Relaxed structures: GaAs0.3125P0.6875/GaAs0.125P0.875 on GaAs0.125P0.875(001)

Each layer is strained to the substrate's lattice, and an alloy is one quasirandom cell.

Bulk GaAs0.3125P0.6875, strained in its (001) plane (5 As, 16 Ga and 11 P atoms), relaxed in r2SCAN+rVV10:
32
Lattice="7.7244 0 0 0 7.7244 0 0 0 11.0682" pbc="T T T"
Ga 3.91 0 0.643
Ga 7.675 0.007 0.651
Ga 3.864 3.862 0.671
Ga 7.722 3.855 0.681
As 1.937 0.008 2.04
P 5.786 0.008 2.039
P 1.938 3.852 2.04
P 5.786 3.854 2.04
Ga 5.752 1.926 3.411
Ga 1.933 5.749 3.42
Ga 5.791 5.799 3.371
Ga 1.975 1.973 3.46
P 3.879 1.929 4.842
As 7.71 1.929 4.842
As 3.878 5.796 4.842
As 7.709 5.796 4.842
Ga 3.913 3.82 6.233
Ga 3.865 0.043 6.266
Ga 7.724 0.002 6.304
Ga 7.674 3.861 6.273
P 1.94 0.007 7.647
P 5.786 0.007 7.646
As 1.94 3.857 7.643
P 5.784 3.856 7.645
Ga 5.793 1.937 9.004
Ga 1.938 5.836 9.043
Ga 5.786 5.788 8.996
Ga 1.931 1.89 9.051
P 3.876 1.932 10.376
P 7.71 1.933 10.375
P 3.876 5.792 10.377
P 7.709 5.792 10.377

A superlattice of the two layers (13 As, 48 Ga and 35 P atoms), relaxed in r2SCAN:
96
Lattice="7.7244 0 0 0 7.7244 0 0 0 32.993" pbc="T T T"
Ga 7.685 0.009 0.636
Ga 3.876 3.901 0.724
Ga 7.71 3.852 0.701
Ga 3.9 7.681 0.658
As 1.929 0.002 2.05
P 5.794 0.002 2.031
P 1.93 3.859 2.056
P 5.794 3.86 2.077
Ga 5.751 1.916 3.415
Ga 1.922 5.75 3.435
Ga 5.802 5.809 3.387
Ga 1.975 1.973 3.462
P 3.878 1.927 4.843
As 7.71 1.925 4.842
As 3.877 5.8 4.842
As 7.708 5.8 4.861
Ga 3.913 3.821 6.229
Ga 0 0.006 6.308
Ga 3.863 0.043 6.263
Ga 7.671 3.857 6.274
P 1.941 0.009 7.642
P 5.784 0.008 7.64
As 1.939 3.857 7.637
P 5.781 3.855 7.642
Ga 1.931 1.89 9.041
Ga 5.791 1.936 8.995
Ga 1.937 5.837 9.032
Ga 5.784 5.789 8.987
P 3.875 1.929 10.36
P 7.709 1.929 10.36
P 3.875 5.796 10.363
P 7.71 5.796 10.363
Ga 3.913 0.002 11.697
Ga 7.671 0.008 11.709
Ga 0.001 3.854 11.721
Ga 3.86 3.861 11.71
As 1.938 0.011 13.09
P 5.784 0.011 13.103
P 1.94 3.851 13.079
P 5.785 3.852 13.061
Ga 5.786 5.776 14.403
Ga 1.977 1.977 14.504
Ga 5.751 1.95 14.453
Ga 1.937 5.747 14.454
P 3.881 1.954 15.883
As 7.709 1.953 15.881
As 3.879 5.774 15.88
As 7.707 5.772 15.859
Ga 3.907 0.043 17.255
Ga 3.876 3.823 17.318
Ga 7.713 3.873 17.341
Ga 7.68 7.715 17.279
P 1.933 3.864 18.669
P 5.793 3.864 18.69
As 1.933 7.722 18.659
P 5.792 7.723 18.665
Ga 5.837 1.927 20.016
Ga 1.888 1.972 20.046
Ga 5.786 5.797 20.042
Ga 1.941 5.753 20.071
As 3.869 1.934 21.42
P 7.718 1.936 21.421
P 3.869 5.788 21.421
P 7.72 5.789 21.403
Ga 3.87 3.903 22.813
Ga 7.718 3.868 22.771
Ga 0.001 7.719 22.764
Ga 3.862 7.682 22.807
P 1.923 3.869 24.137
P 5.803 3.869 24.137
P 1.923 7.717 24.137
P 5.803 7.717 24.137
Ga 1.931 1.929 25.485
Ga 5.795 1.937 25.478
Ga 1.924 5.794 25.494
Ga 5.801 5.786 25.488
P 3.868 1.936 26.836
P 7.72 1.936 26.836
P 3.867 5.788 26.835
P 7.72 5.788 26.834
Ga 0.002 3.87 28.19
Ga 3.86 3.863 28.201
Ga 3.904 7.723 28.176
Ga 7.684 7.716 28.165
P 5.802 3.871 29.538
P 1.923 3.873 29.557
As 1.924 7.713 29.568
P 5.802 7.714 29.563
Ga 5.836 1.945 30.877
Ga 1.884 1.978 30.931
Ga 5.8 5.776 30.924
Ga 1.926 5.747 30.979
As 3.877 1.95 32.292
P 7.705 1.951 32.295
P 3.879 5.77 32.297
P 7.708 5.773 32.316
